Tl2BaCd2O4 (C2/m)

Tl2BaCd2O4 was derived from Cs2BaCd2O4 (C2/m; itself a constructed crystal) by replacing Cs by Tl.

How was it computed?
HSE06: hybrid DFT (our DFT code), gave the structure
r2SCAN: meta-GGA DFT (our DFT code), relaxed for itself
MACE-MPA-0+D3(BJ): machine-learned potential, relaxed for itself

Computing times, on virtual CPUs of a shared AMD EPYC server
Method | k-points | One run
HSE06 (our DFT code) | 4×4×4 | 94 s on 2 CPUs
r2SCAN (our DFT code) | 6×6×6 | 95 s on 1 CPU
r2SCAN+rVV10 (VASP) | 6×6×6 | not given
MS1 (VASP) | 6×6×6 | not given
DD-RSH-CAM (our DFT code) | 4×4×4 | 1.7 min on 2 CPUs
MACE-MPA-0+D3(BJ) | n/a | under 1 s on 1 CPU
One run is the wall time to compute the 9-atom cell from scratch, at fixed geometry with those k-points, plus any analysis of its bands, orbitals and charges, which differs between methods. One run of DD-RSH-CAM (our DFT code) leaves out the run for its permittivity. Semilocal runs correct the energies, forces and stresses of HSE06 (our DFT code) for a coarse k-mesh, and a single run's time leaves them out.

Spin-orbit coupling is left out of the properties listed below, though the crystal holds Tl. The HSE06 k-mesh is coarse, which can put its gap about 0.05 eV off.

Where are the atoms?
data_Tl2BaCd2O4
_symmetry_space_group_name_H-M 'C2/m'
_symmetry_Int_Tables_number 12
_cell_length_a 12.899
_cell_length_b 3.925
_cell_length_c 9.481
_cell_angle_alpha 90
_cell_angle_beta 128.47
_cell_angle_gamma 90
loop_
_atom_site_label
_atom_site_fract_x
_atom_site_fract_y
_atom_site_fract_z
O1 0.141 0 0.346
O2 0.685 0 0.0933
Cd1 0.2646 0 0.6373
Tl1 0.3646 0 0.2069
Ba1 0 0 0

What is known of its stability?
At 0 K, HSE06 finds no imaginary vibration at the zone centre, though PBEsol in our DFT code finds a vibration that is very soft or unstable.

What does the calculation predict?
Band gap (eV): HSE06 gives 1.80, r2SCAN gives 1.15
Formation energy (eV/atom): HSE06 gives −1.109, r2SCAN gives −1.286, MACE-MPA-0+D3(BJ) gives −1.285
Volume per atom (Å³): HSE06 gives 20.88, r2SCAN gives 20.27, MACE-MPA-0+D3(BJ) gives 20.31
Bulk modulus (GPa): MACE-MPA-0+D3(BJ) gives 31

In HSE06 the gap is indirect. The hybrid DD-RSH-CAM in our DFT code disagrees on the band gap, giving 2.38 eV.